Relaxed structures from a DFT study of these cases:
- bulk wurtzite AlN; stress-free
- bulk bcc W; stress-free
- a shorted capacitor of wurtzite AlN (0001) between W(110) electrodes; 12 cation planes thick, bcc W strained to fit the film, abrupt single-domain model

They can include metastable forms, forms that only their symmetry keeps from distorting, and reference structures, such as a clean host or a free molecule. Many lattices were held, and may come from another functional. Learned potentials proposed many of the starting structures, and made any amorphous part.

A periodic stack of film and electrode (60 Al, 60 N and 30 W atoms), relaxed in r2SCAN+rVV10 with its third lattice vector free:
150
Lattice="0 5.3705 0 -7.7517 2.6853 0 4.2637 -0.8723 41.5227" pbc="T T T"
N -1.46 2.693 1.835
N -6.133 5.329 1.833
N 0.097 5.349 1.842
N -4.567 2.673 1.86
N -3.01 5.339 1.883
Al -1.463 0.887 2.424
Al 0.087 3.561 2.444
Al -4.571 6.233 2.428
Al -6.117 3.557 2.458
Al -3.009 3.562 2.461
N -1.459 0.88 4.325
N -6.116 3.56 4.342
N -3.014 3.554 4.347
N 0.088 3.562 4.334
N -4.571 6.244 4.326
Al -4.566 2.66 4.934
Al -1.461 2.664 4.934
Al -6.115 5.351 4.935
Al -3.014 5.353 4.92
Al 0.083 5.351 4.932
N -4.566 2.663 6.825
N -1.462 2.665 6.824
N 0.085 5.35 6.823
N -6.115 5.35 6.825
N -3.014 5.352 6.817
Al -1.465 0.875 7.419
Al -6.116 3.559 7.42
Al -3.015 3.561 7.416
Al 0.086 3.56 7.421
Al -4.564 6.244 7.42
N -1.466 0.873 9.311
N -6.117 3.559 9.311
N -3.015 3.56 9.308
N 0.085 3.559 9.312
N -4.565 6.244 9.311
Al -4.566 2.664 9.904
Al -1.466 2.664 9.906
Al -6.116 5.349 9.906
Al -3.016 5.349 9.906
Al 0.084 5.349 9.907
N -4.567 2.662 11.795
N -1.466 2.663 11.796
N -6.117 5.348 11.797
N -3.017 5.348 11.797
N 0.084 5.348 11.797
Al -1.467 0.873 12.392
Al -6.118 3.557 12.392
Al -3.017 3.557 12.392
Al 0.084 3.558 12.392
Al -4.567 6.243 12.392
N -1.466 0.873 14.283
N -6.117 3.558 14.282
N -3.016 3.559 14.282
N 0.084 3.558 14.283
N -4.567 6.244 14.283
Al -4.567 2.664 14.879
Al -1.466 2.663 14.879
Al -6.117 5.349 14.879
Al -3.016 5.349 14.879
Al 0.084 5.348 14.879
N -4.567 2.663 16.77
N -1.467 2.663 16.77
N 1.635 2.663 16.77
N -3.017 5.349 16.771
N 0.084 5.348 16.77
Al -1.466 0.874 17.366
Al 1.634 0.873 17.366
Al -3.017 3.558 17.367
Al 0.084 3.558 17.366
Al -4.567 6.244 17.366
N -1.466 0.874 19.256
N 1.634 0.874 19.256
N -3.017 3.558 19.257
N 0.084 3.559 19.256
N -4.568 6.245 19.257
Al -3.017 5.35 19.849
Al 0.084 5.349 19.849
Al -4.568 2.664 19.853
Al -1.466 2.664 19.851
Al 1.634 2.664 19.852
N -4.569 2.666 21.744
N -1.464 2.664 21.742
N 1.635 2.665 21.743
N -3.016 5.35 21.738
N 0.085 5.349 21.738
Al -1.464 0.872 22.332
Al 1.63 0.876 22.339
Al -3.015 3.559 22.333
Al 0.086 3.562 22.339
Al -4.565 6.244 22.335
N -1.463 0.867 24.219
N 1.622 0.881 24.233
N -3.015 3.557 24.223
N 0.087 3.563 24.233
N -4.562 6.246 24.226
Al -4.575 2.672 24.812
Al -1.463 2.654 24.816
Al 1.64 2.673 24.829
Al -3.01 5.347 24.821
Al 0.076 5.349 24.838
N -1.461 2.644 26.699
N -4.593 2.684 26.694
N 1.648 2.692 26.729
N -3.005 5.339 26.713
N 0.071 5.352 26.755
Al -3.031 3.523 27.324
Al -4.527 6.28 27.338
Al 1.608 0.911 27.357
Al 0.08 3.552 27.353
Al -1.48 6.24 27.392
W -2.835 1.463 29.942
W 2.378 3.171 29.941
W -0.179 5.019 29.883
W 2.459 0.478 29.957
W -0.236 2.346 29.955
W -2.765 4.145 29.987
W 1.102 1.419 32.153
W -4.063 2.319 32.183
W -1.477 3.219 32.153
W 1.096 4.113 32.161
W -4.067 5.013 32.174
W -1.47 5.905 32.17
W 2.391 0.534 34.41
W -0.182 2.321 34.416
W 2.391 3.218 34.409
W -2.771 4.111 34.419
W -0.188 5.006 34.391
W -2.769 6.798 34.414
W 1.101 1.42 36.631
W -1.475 3.24 36.642
W 1.114 4.11 36.65
W 3.695 -0.389 36.663
W 3.683 2.304 36.654
W -1.483 5.928 36.656
W -2.788 4.149 38.835
W -2.746 6.777 38.837
W 2.435 0.405 38.868
W -0.204 2.436 38.867
W 2.33 3.129 38.867
W -0.196 5.124 38.889
N -1.859 2.634 40.752
N 1.224 2.704 40.847
N -3.366 5.404 40.798
N 2.766 0.039 41.01
N -0.289 5.335 41.024
Al -0.295 1.744 41.51
Al -3.428 1.814 41.482
Al 2.794 1.82 41.453
Al -1.835 4.462 41.458
Al 1.248 4.477 41.506
